Relaxed structures: P-3m1 BaMg2As2(0001) on Cmcm La3TaO7(110)

6 cells of BaMg2As2(0001) on 2 of La3TaO7(110), with [1-100] along [001]; the film is strained by +0.5% and +0.1% in the plane and −0.1% along its normal. The learned potential PET-MAD placed the film on the substrate, for up to three pairs of terminations. DFT then relaxed up to 6 Å on each side of the interface, with the rest of the substrate held and the rest of the film rigid, and the same atoms of each slab alone.

The strained slab of P-3m1 BaMg2As2(0001) alone (36 As, 18 Ba and 36 Mg atoms), relaxed in r2SCAN+rVV10:
90
Lattice="0 7.7489 0 -13.4709 0 0 0 0 34.56" pbc="T T F"
Mg -11.588 1.219 6.81
Mg -7.101 1.218 6.81
Mg -2.608 1.22 6.808
Mg -9.343 5.093 6.809
Mg -4.855 5.095 6.809
Mg -0.363 5.095 6.81
As -9.342 2.508 7.388
As -4.853 2.508 7.387
As -0.363 2.509 7.388
As -11.586 6.381 7.388
As -7.099 6.382 7.386
As -2.609 6.383 7.388
Ba -11.587 3.8 9.574
Ba -7.097 3.798 9.574
Ba -2.607 3.801 9.576
Ba -9.341 7.673 9.576
Ba -4.851 7.674 9.575
Ba -0.36 7.676 9.575
As -11.584 1.212 11.675
As -7.094 1.212 11.675
As -2.604 1.212 11.675
As -9.339 5.087 11.675
As -4.849 5.087 11.675
As -0.359 5.087 11.675
Mg -9.339 2.504 12.472
Mg -4.849 2.504 12.472
Mg -0.359 2.504 12.472
Mg -11.584 6.378 12.472
Mg -7.094 6.378 12.472
Mg -2.604 6.378 12.472
Mg -11.584 1.212 14.368
Mg -7.094 1.212 14.368
Mg -2.604 1.212 14.368
Mg -9.339 5.087 14.368
Mg -4.849 5.087 14.368
Mg -0.359 5.087 14.368
As -9.339 2.504 15.166
As -4.849 2.504 15.166
As -0.359 2.504 15.166
As -11.584 6.378 15.166
As -7.094 6.378 15.166
As -2.604 6.378 15.166
Ba -11.584 3.795 17.281
Ba -7.094 3.795 17.281
Ba -2.604 3.795 17.281
Ba -9.339 7.67 17.281
Ba -4.849 7.67 17.281
Ba -0.359 7.67 17.281
As -11.584 1.212 19.396
As -7.094 1.212 19.396
As -2.604 1.212 19.396
As -9.339 5.087 19.396
As -4.849 5.087 19.396
As -0.359 5.087 19.396
Mg -9.339 2.504 20.194
Mg -4.849 2.504 20.194
Mg -0.359 2.504 20.194
Mg -11.584 6.378 20.194
Mg -7.094 6.378 20.194
Mg -2.604 6.378 20.194
Mg -11.584 1.212 22.09
Mg -7.094 1.212 22.09
Mg -2.604 1.212 22.09
Mg -9.339 5.087 22.09
Mg -4.849 5.087 22.09
Mg -0.359 5.087 22.09
As -9.339 2.504 22.887
As -4.849 2.504 22.887
As -0.359 2.504 22.887
As -11.584 6.378 22.887
As -7.094 6.378 22.887
As -2.604 6.378 22.887
Ba -11.583 3.789 24.988
Ba -7.092 3.789 24.988
Ba -2.602 3.789 24.988
Ba -9.338 7.664 24.988
Ba -4.847 7.664 24.988
Ba -0.357 7.664 24.988
As -11.587 1.211 27.181
As -7.097 1.211 27.181
As -2.607 1.211 27.181
As -9.342 5.085 27.181
As -4.852 5.085 27.181
As -0.362 5.085 27.181
Mg -9.344 2.499 27.752
Mg -4.853 2.499 27.752
Mg -0.363 2.499 27.752
Mg -11.589 6.374 27.752
Mg -7.098 6.374 27.752
Mg -2.608 6.374 27.752

The interface (36 As, 18 Ba, 36 La, 36 Mg, 84 O and 12 Ta atoms), relaxed in r2SCAN+rVV10:
222
Lattice="0 7.7489 0 -13.4709 0 0 0 0 56" pbc="T T F"
O -11.168 1.428 6.608
O -4.432 1.428 6.608
La -12.294 0.002 7.616
La -5.559 0.002 7.616
La -9.464 2.03 7.868
La -2.728 2.03 7.868
O -7.25 1.352 8.248
O -0.514 1.352 8.248
O -10.121 7.594 8.651
O -3.386 7.594 8.651
O -9.819 4.165 8.759
O -3.084 4.165 8.759
O -10.868 1.977 10.082
O -4.133 1.977 10.082
O -12.438 7.422 10.112
O -5.702 7.422 10.112
O -12.45 4.251 10.277
O -5.714 4.251 10.277
La -7.663 5.769 10.302
La -0.927 5.769 10.302
Ta -10.549 3.9 10.507
Ta -3.813 3.9 10.507
Ta -10.497 0.011 10.557
Ta -3.762 0.011 10.557
La -6.824 1.972 10.567
La -0.088 1.972 10.567
O -8.585 0.261 10.954
O -1.85 0.261 10.954
O -8.544 3.628 11.016
O -1.809 3.628 11.016
O -10.226 5.852 10.953
O -3.49 5.852 10.953
O -10.893 0.291 12.459
O -4.158 0.291 12.459
O -10.804 3.633 12.482
O -4.069 3.633 12.482
O -7.34 5.842 12.508
O -0.605 5.842 12.508
O -7.106 1.937 12.922
O -0.371 1.937 12.922
La -11.779 5.812 13.116
La -5.043 5.812 13.116
La -8.416 0 13.573
La -1.681 0 13.573
La -8.416 3.875 13.573
La -1.681 3.875 13.573
La -11.789 1.937 14.029
La -5.054 1.937 14.029
O -9.726 5.812 14.223
O -2.991 5.812 14.223
O -9.511 1.937 14.543
O -2.776 1.937 14.543
O -12.675 4.141 14.758
O -5.939 4.141 14.758
O -12.675 7.482 14.758
O -5.939 7.482 14.758
O -13.321 1.937 16.289
O -6.585 1.937 16.289
O -8.247 4.141 16.313
O -1.511 4.141 16.313
O -8.247 7.482 16.313
O -1.511 7.482 16.313
La -10.105 5.812 16.528
La -3.369 5.812 16.528
Ta -13.048 0 16.694
Ta -6.312 0 16.694
Ta -13.048 3.875 16.694
Ta -6.312 3.875 16.694
La -9.255 1.937 16.86
La -2.52 1.937 16.86
O -11.113 0.267 17.075
O -4.378 0.267 17.075
O -11.113 3.608 17.075
O -4.378 3.608 17.075
O -12.775 5.812 17.099
O -6.039 5.812 17.099
O -13.421 0.267 18.631
O -6.685 0.267 18.631
O -13.421 3.608 18.631
O -6.685 3.608 18.631
O -9.849 5.812 18.846
O -3.113 5.812 18.846
O -9.633 1.937 19.165
O -2.898 1.937 19.165
La -7.571 5.812 19.36
La -0.835 5.812 19.36
La -10.944 0 19.816
La -4.208 0 19.816
La -10.944 3.875 19.816
La -4.208 3.875 19.816
La -7.581 1.937 20.272
La -0.846 1.937 20.272
O -5.575 5.735 20.528
O -12.293 5.814 20.556
O -12.03 1.966 20.918
O -5.261 1.965 20.856
O -8.588 4.151 20.882
O -8.561 7.518 20.905
O -1.804 7.5 20.931
O -1.434 4.208 21.098
O -4.087 7.492 22.259
O -9.188 1.96 22.446
O -3.927 4.113 22.387
O -10.827 7.466 22.389
O -2.291 1.984 22.475
O -10.826 4.14 22.519
Ta -8.888 3.895 22.807
La -12.563 5.831 22.78
La -5.828 5.793 22.813
Ta -8.809 0.02 22.88
Ta -2.07 3.877 22.948
Ta -2.083 7.741 22.883
O -6.912 0.374 23.148
La -11.701 1.855 23.141
La -4.886 1.857 23.063
O -6.962 3.473 23.091
O -0.179 0.327 23.175
O -8.474 5.834 23.231
O -1.773 5.872 23.366
O -0.084 3.635 23.6
O -3.066 0.317 24.518
O -9.554 0.26 24.637
O -9.181 3.712 24.746
O -2.498 3.757 24.814
O -5.299 4.829 24.914
La -3.41 5.954 25.528
La -6.996 3.502 25.609
La -9.712 5.917 25.66
La -0.375 3.921 26.024
O -11.946 5.313 26.202
O -7.671 5.367 26.438
O -1.633 5.517 26.781
Mg -11.785 5.504 28.178
Mg -7.076 5.615 28.23
Mg -9.361 1.509 28.332
Mg -4.654 1.492 28.436
Mg -2.268 5.452 28.586
Mg -0.283 1.325 28.671
As -11.609 2.818 28.832
As -6.993 2.78 28.833
As -4.685 6.664 28.864
As -2.439 2.782 29.024
As -9.4 6.723 28.994
As -0.217 6.689 29.568
Ba -9.296 4.132 31.084
Ba -4.76 4.12 31.131
Ba -7.019 0.221 31.158
Ba -11.437 0.25 31.289
Ba -2.542 0.229 31.303
Ba -0.225 4.058 31.279
As -9.24 1.524 33.32
As -4.75 1.524 33.32
As -0.26 1.524 33.32
As -11.485 5.398 33.32
As -6.995 5.398 33.32
As -2.505 5.398 33.32
Mg -11.485 2.815 34.118
Mg -6.995 2.815 34.118
Mg -2.505 2.815 34.118
Mg -9.24 6.689 34.118
Mg -4.75 6.689 34.118
Mg -0.26 6.689 34.118
Mg -9.24 1.524 36.013
Mg -4.75 1.524 36.013
Mg -0.26 1.524 36.013
Mg -11.485 5.398 36.013
Mg -6.995 5.398 36.013
Mg -2.505 5.398 36.013
As -11.485 2.815 36.811
As -6.995 2.815 36.811
As -2.505 2.815 36.811
As -9.24 6.689 36.811
As -4.75 6.689 36.811
As -0.26 6.689 36.811
Ba -11.485 0.232 38.926
Ba -6.995 0.232 38.926
Ba -2.505 0.232 38.926
Ba -9.24 4.106 38.926
Ba -4.75 4.106 38.926
Ba -0.26 4.106 38.926
As -9.24 1.524 41.042
As -4.75 1.524 41.042
As -0.26 1.524 41.042
As -11.485 5.398 41.042
As -6.995 5.398 41.042
As -2.505 5.398 41.042
Mg -11.485 2.815 41.84
Mg -6.995 2.815 41.84
Mg -2.505 2.815 41.84
Mg -9.24 6.689 41.84
Mg -4.75 6.689 41.84
Mg -0.26 6.689 41.84
Mg -9.24 1.524 43.735
Mg -4.75 1.524 43.735
Mg -0.26 1.524 43.735
Mg -11.485 5.398 43.735
Mg -6.995 5.398 43.735
Mg -2.505 5.398 43.735
As -11.485 2.815 44.533
As -6.995 2.815 44.533
As -2.505 2.815 44.533
As -9.24 6.689 44.533
As -4.75 6.689 44.533
As -0.26 6.689 44.533
Ba -11.484 0.226 46.633
Ba -6.993 0.226 46.633
Ba -2.503 0.226 46.633
Ba -9.239 4.101 46.633
Ba -4.748 4.101 46.633
Ba -0.258 4.101 46.633
As -9.243 1.522 48.827
As -4.753 1.522 48.827
As -0.263 1.522 48.827
As -11.488 5.397 48.827
As -6.998 5.397 48.827
As -2.508 5.397 48.827
Mg -11.49 2.811 49.397
Mg -6.999 2.811 49.397
Mg -2.509 2.811 49.397
Mg -9.245 6.685 49.397
Mg -4.754 6.685 49.397
Mg -0.264 6.685 49.397

The interface (36 As, 18 Ba, 36 La, 36 Mg, 84 O and 12 Ta atoms), relaxed in r2SCAN+rVV10:
222
Lattice="0 7.7489 0 -13.4709 0 0 0 0 57.6" pbc="T T F"
O -11.256 6.614 6.973
O -4.521 6.614 6.973
La -9.476 5.746 7.901
La -2.741 5.746 7.901
La -12.337 7.738 8.386
La -5.601 7.738 8.386
O -7.397 6.452 8.612
O -0.661 6.452 8.612
O -10.229 7.333 9.43
O -3.493 7.333 9.43
O -9.849 4.261 9.527
O -3.114 4.261 9.527
O -11 1.951 10.926
O -4.265 1.951 10.926
O -12.527 7.537 10.898
O -5.792 7.537 10.898
La -7.606 5.791 11.016
La -0.87 5.791 11.016
O -12.48 4.189 11.073
O -5.745 4.189 11.073
Ta -10.531 0.029 11.324
Ta -3.796 0.029 11.324
Ta -10.561 3.84 11.282
Ta -3.826 3.84 11.282
La -6.874 2.006 11.458
La -0.139 2.006 11.458
O -8.619 0.316 11.659
O -1.884 0.316 11.659
O -8.582 3.607 11.8
O -1.847 3.607 11.8
O -10.322 5.845 11.75
O -3.586 5.845 11.75
O -10.881 0.274 13.243
O -4.146 0.274 13.243
O -10.819 3.614 13.258
O -4.083 3.614 13.258
O -7.341 5.863 13.325
O -0.605 5.863 13.325
O -7.106 1.937 13.702
O -0.371 1.937 13.702
La -11.779 5.812 13.896
La -5.043 5.812 13.896
La -8.416 0 14.353
La -1.681 0 14.353
La -8.416 3.875 14.353
La -1.681 3.875 14.353
La -11.789 1.937 14.809
La -5.054 1.937 14.809
O -9.726 5.812 15.004
O -2.991 5.812 15.004
O -9.511 1.937 15.323
O -2.776 1.937 15.323
O -12.675 4.141 15.538
O -5.939 4.141 15.538
O -12.675 7.482 15.538
O -5.939 7.482 15.538
O -13.321 1.937 17.069
O -6.585 1.937 17.069
O -8.247 4.141 17.093
O -1.511 4.141 17.093
O -8.247 7.482 17.093
O -1.511 7.482 17.093
La -10.105 5.812 17.308
La -3.369 5.812 17.308
Ta -13.048 0 17.474
Ta -6.312 0 17.474
Ta -13.048 3.875 17.474
Ta -6.312 3.875 17.474
La -9.255 1.937 17.64
La -2.52 1.937 17.64
O -11.113 0.267 17.855
O -4.378 0.267 17.855
O -11.113 3.608 17.855
O -4.378 3.608 17.855
O -12.775 5.812 17.879
O -6.039 5.812 17.879
O -13.421 0.267 19.41
O -6.685 0.267 19.41
O -13.421 3.608 19.41
O -6.685 3.608 19.41
O -9.849 5.812 19.626
O -3.113 5.812 19.626
O -9.633 1.937 19.945
O -2.898 1.937 19.945
La -7.571 5.812 20.14
La -0.835 5.812 20.14
La -10.944 0 20.596
La -4.208 0 20.596
La -10.944 3.875 20.596
La -4.208 3.875 20.596
La -7.581 1.937 21.052
La -0.846 1.937 21.052
O -12.307 5.789 21.37
O -5.588 5.761 21.371
O -12.019 1.986 21.64
O -5.282 2.01 21.571
O -8.548 4.128 21.703
O -8.568 7.495 21.664
O -1.79 7.483 21.703
O -1.633 4.145 21.798
O -4.056 7.496 23.005
O -10.779 7.478 23.132
O -2.285 1.966 23.231
O -9.064 1.956 23.258
O -3.949 4.164 23.321
O -10.746 4.161 23.373
Ta -8.834 3.885 23.624
La -12.488 5.862 23.578
La -5.666 5.88 23.564
Ta -8.787 7.67 23.63
Ta -2.085 7.705 23.644
Ta -2.054 3.888 23.718
O -6.881 0.321 23.837
O -0.188 0.32 23.95
La -11.722 1.874 23.943
La -4.999 1.923 23.857
O -6.849 3.648 23.996
O -8.342 5.809 24.009
O -1.68 5.831 24.057
O -0.048 3.66 24.235
O -3.093 0.349 25.293
O -9.531 0.276 25.394
O -2.313 3.396 25.612
O -9.065 3.515 25.602
O -5.106 2.927 26.105
O -11.886 2.264 26.453
La -6.955 3.995 26.474
La -0.244 3.483 26.704
La -9.682 1.737 27.008
La -3.433 1.734 26.995
O -7.528 2.273 27.674
O -1.435 2.125 27.98
Mg -6.859 2.037 29.433
Mg -9.068 5.976 29.73
Mg -4.46 6.028 29.744
Mg -1.92 2.123 29.811
Mg -0.049 6.072 29.934
Mg -11.45 2.03 29.961
As -11.314 4.642 30.143
As -4.463 0.872 30.187
As -6.759 4.74 30.169
As -9.136 0.78 30.361
As -2.245 4.739 30.402
As -13.457 0.747 30.854
Ba -4.527 3.379 32.418
Ba -8.978 3.376 32.48
Ba -6.756 7.302 32.457
Ba -0.041 3.427 32.645
Ba -11.209 7.206 32.644
Ba -2.335 7.278 32.597
As -11.251 2.096 34.652
As -6.761 2.096 34.652
As -2.271 2.096 34.652
As -9.006 5.971 34.652
As -4.516 5.971 34.652
As -0.025 5.971 34.652
Mg -9.006 0.805 35.449
Mg -4.516 0.805 35.449
Mg -0.025 0.805 35.449
Mg -11.251 4.679 35.449
Mg -6.761 4.679 35.449
Mg -2.271 4.679 35.449
Mg -11.251 2.096 37.345
Mg -6.761 2.096 37.345
Mg -2.271 2.096 37.345
Mg -9.006 5.971 37.345
Mg -4.516 5.971 37.345
Mg -0.025 5.971 37.345
As -9.006 0.805 38.142
As -4.516 0.805 38.142
As -0.025 0.805 38.142
As -11.251 4.679 38.142
As -6.761 4.679 38.142
As -2.271 4.679 38.142
Ba -9.006 3.388 40.258
Ba -4.516 3.388 40.258
Ba -0.025 3.388 40.258
Ba -11.251 7.262 40.258
Ba -6.761 7.262 40.258
Ba -2.271 7.262 40.258
As -11.251 2.096 42.373
As -6.761 2.096 42.373
As -2.271 2.096 42.373
As -9.006 5.971 42.373
As -4.516 5.971 42.373
As -0.025 5.971 42.373
Mg -9.006 0.805 43.171
Mg -4.516 0.805 43.171
Mg -0.025 0.805 43.171
Mg -11.251 4.679 43.171
Mg -6.761 4.679 43.171
Mg -2.271 4.679 43.171
Mg -11.251 2.096 45.066
Mg -6.761 2.096 45.066
Mg -2.271 2.096 45.066
Mg -9.006 5.971 45.066
Mg -4.516 5.971 45.066
Mg -0.025 5.971 45.066
As -9.006 0.805 45.864
As -4.516 0.805 45.864
As -0.025 0.805 45.864
As -11.251 4.679 45.864
As -6.761 4.679 45.864
As -2.271 4.679 45.864
Ba -9.004 3.394 47.965
Ba -4.514 3.394 47.965
Ba -0.024 3.394 47.965
Ba -11.25 7.268 47.965
Ba -6.759 7.268 47.965
Ba -2.269 7.268 47.965
As -11.254 2.097 50.158
As -6.764 2.097 50.158
As -2.274 2.097 50.158
As -9.009 5.972 50.158
As -4.519 5.972 50.158
As -0.029 5.972 50.158
Mg -9.011 0.809 50.729
Mg -4.52 0.809 50.729
Mg -0.03 0.809 50.729
Mg -11.256 4.684 50.729
Mg -6.765 4.684 50.729
Mg -2.275 4.684 50.729
